Relaxed structures: F-43m CdTe(110) on P63/mmc BN(0001)

2 cells of CdTe(110) on 11 of BN(0001), with [001] along [5-4-10]; the film is strained by +2.8% and −3.6% in the plane and +0.2% along its normal. The learned potential PET-MAD placed the film on the substrate, for up to three pairs of terminations. DFT then relaxed up to 6 Å on each side of the interface, with the rest of the substrate held and the rest of the film rigid, and the same atoms of each slab alone.

The strained slab of F-43m CdTe(110) alone (20 Cd and 20 Te atoms), relaxed in r2SCAN+rVV10:
40
Lattice="-1.2511 6.5011 0 -8.758 -2.1671 0 0 0 34.56" pbc="T T F"
Te -7.28 -1.122 6.674
Te -2.901 -0.039 6.675
Cd -6.011 4.604 7.508
Cd -1.632 5.688 7.508
Cd -7.51 0.267 9.095
Cd -3.132 1.351 9.095
Te -5.709 2.472 9.241
Te -1.33 3.554 9.241
Te -7.266 -1.257 11.497
Te -2.887 -0.173 11.497
Cd -5.937 4.141 11.498
Cd -1.558 5.224 11.498
Cd -7.501 0.349 13.811
Cd -3.122 1.432 13.811
Te -5.702 2.536 13.81
Te -1.323 3.619 13.81
Te -7.266 -1.257 16.123
Te -2.887 -0.173 16.123
Cd -5.937 4.141 16.123
Cd -1.558 5.224 16.123
Cd -7.501 0.349 18.436
Cd -3.122 1.432 18.436
Te -5.702 2.536 18.436
Te -1.323 3.619 18.436
Te -7.266 -1.257 20.748
Te -2.887 -0.173 20.748
Cd -5.937 4.141 20.749
Cd -1.558 5.224 20.749
Cd -7.501 0.349 23.062
Cd -3.122 1.432 23.062
Te -5.702 2.536 23.061
Te -1.323 3.619 23.061
Te -7.273 -1.321 25.319
Te -2.894 -0.237 25.319
Cd -5.946 4.059 25.464
Cd -1.567 5.143 25.464
Cd -7.575 0.811 27.052
Cd -3.196 1.895 27.052
Te -5.717 2.67 27.886
Te -1.338 3.753 27.886
